Relaxed surfaces of ZnPS3 (C2/m)

Miller indices refer to the conventional cell with roughly a = 6.0 Å, b = 10.3 Å, c = 6.8 Å, beta = 107.1°. A slab's termination, or an adsorbate's site, needn't be the most stable one. Unless it was free, the lattice is the bulk crystal's, which may come from another functional.

A (011) slab (8 P, 24 S and 8 Zn atoms), relaxed in r2SCAN+rVV10:
40
Lattice="5.9455 0 0 -1.9699 12.1722 0 0 0 26.6956" pbc="T T F"
S 4.61 0.724 6.988
S -0.352 11.265 7.526
P 3.737 11.677 8.166
Zn 2.831 0.927 8.497
S 2.757 9.979 8.801
S 1.149 2.255 9.509
S -0.006 8.435 9.715
P 0.067 0.641 10.028
Zn 1.094 10.735 10.372
S 4.099 0.969 10.642
S 2.932 6.977 10.598
P 0.969 7.247 11.043
Zn 3.955 9.259 10.956
S -0.956 11.538 11.345
S -0.006 5.534 11.522
S 2.989 4.084 12.463
S 2.039 10.086 12.501
Zn 3.98 6.391 12.889
P 0.996 8.383 12.922
S -0.965 8.681 13.326
S -0.002 2.598 13.37
P 3.982 2.896 13.774
Zn 0.999 4.887 13.807
S 2.939 1.192 14.195
S 1.989 7.194 14.233
S 4.985 5.745 15.174
S 3.964 11.913 15.351
Zn 1.024 2.019 15.739
P 4.01 4.031 15.653
S 2.046 4.301 16.098
S 0.88 10.309 16.053
Zn 3.884 0.543 16.323
P -1.034 10.637 16.668
S 4.985 2.843 16.98
S 3.83 9.023 17.187
S 2.221 1.299 17.895
Zn 2.147 10.351 18.198
P -0.728 11.773 18.529
S 5.331 0.013 19.17
S 0.369 10.555 19.708

A (11-2) slab (8 P, 24 S and 8 Zn atoms), relaxed in r2SCAN+rVV10:
40
Lattice="5.9451 0 0 -0.9843 10.7681 0 0 0 27.8424" pbc="T T F"
S 4.608 7.675 6.987
S 1.621 9.249 7.661
P -0.236 8.788 8.263
Zn 2.835 7.338 8.478
S 4.73 10.424 9.043
S 1.148 5.932 9.367
P 0.065 7.496 10.02
S 2.951 1.121 10.079
Zn 3.078 9.525 10.548
S 4.101 7.111 10.614
S -0.056 2.502 11.084
Zn 0.968 0.199 11.251
S 1.017 8.659 11.438
P 3.926 2.192 11.502
S 2.946 3.857 12.122
S 4.011 10.011 12.721
S 0.008 5.237 13.16
P 3.949 0.902 13.278
Zn 0.991 2.886 13.412
S 1.992 0.566 13.66
S 2.952 6.655 14.183
Zn 3.953 4.335 14.431
P 0.995 6.319 14.565
S 4.936 1.985 14.682
S -0.051 7.979 15.122
S 1.998 3.364 15.72
P 1.018 5.029 16.34
S 2.943 9.33 16.405
Zn 3.976 7.022 16.592
S 5 4.719 16.759
S 0.843 0.11 17.228
Zn 0.881 8.464 17.294
S 1.992 6.1 17.764
P 3.894 10.493 17.822
S 3.795 1.289 18.475
S 5.175 7.565 18.8
Zn 1.125 10.651 19.364
P 4.196 9.202 19.579
S 2.338 8.741 20.181
S -0.649 10.315 20.855

A (111) slab (8 P, 24 S and 8 Zn atoms), relaxed in r2SCAN+rVV10:
40
Lattice="5.9451 0 0 1.9872 9.4404 0 0 0 29.2228" pbc="T T F"
S 1.325 0.283 6.98
S 6.295 8.239 7.831
Zn 3.096 0.791 8.433
P 2.213 8.758 8.371
S 4.798 2.278 9.151
S 3.183 7.207 9.317
P 5.877 0.794 9.979
S 1.841 1.235 10.526
S 5.963 5.861 10.507
Zn 4.876 8.239 10.683
S 6.905 9.239 11.511
Zn 1.994 6.934 11.583
S 3.012 4.623 11.661
P 4.979 4.963 12.04
S 5.948 3.376 12.855
S 3.926 8.033 12.904
P 4.963 6.445 13.661
S 2.982 2.121 14.042
Zn 1.989 4.474 14.002
S 6.921 6.814 14.009
S 5.972 0.851 15.214
Zn 4.959 3.191 15.221
S 3.966 5.544 15.181
P 1.985 1.22 15.561
S 5.009 9.073 16.319
S 1 4.289 16.367
P 1.969 2.702 17.183
Zn 4.954 0.731 17.639
S 3.936 3.042 17.562
S 2.03 7.867 17.712
Zn 4.059 8.866 18.539
S 0.985 1.804 18.716
S 5.107 6.43 18.697
P 7.016 6.871 19.244
S 3.765 0.458 19.906
S 2.15 5.387 20.072
Zn 3.853 6.874 20.79
P 6.722 8.347 20.852
S 2.641 8.867 21.392
S 5.623 7.382 22.243

A (001) slab (6 P, 18 S and 6 Zn atoms), relaxed in r2SCAN+rVV10 with the first 10 atoms held:
30
Lattice="5.9455 0 0 -2.9727 5.1485 0 0 0 30.1173" pbc="T T F"
S 5.942 0 13.468
S 2.992 1.703 13.461
S 0.019 3.446 13.461
P 3.973 0 13.962
Zn 1.003 1.723 15.059
Zn -1.97 3.425 15.059
P 3.978 0 16.155
S 2.01 0 16.649
S 4.959 1.703 16.656
S 1.986 3.446 16.656
S 1.966 0 6.973
S -0.982 1.701 6.971
S 1.99 3.447 6.971
P 0.001 0 7.478
Zn 2.971 1.721 8.57
Zn -0.001 3.427 8.57
P 0.002 0 9.671
S 3.978 0 10.165
S 0.983 1.705 10.171
S 3.956 3.443 10.171
S 1.023 1.705 19.946
S -1.95 3.443 19.946
S 3.974 0 19.952
P 2.003 0 20.447
Zn -0.966 1.721 21.548
Zn 2.007 3.427 21.548
P 2.005 0 22.639
S 0.039 0 23.144
S 2.988 1.701 23.146
S 0.015 3.447 23.146
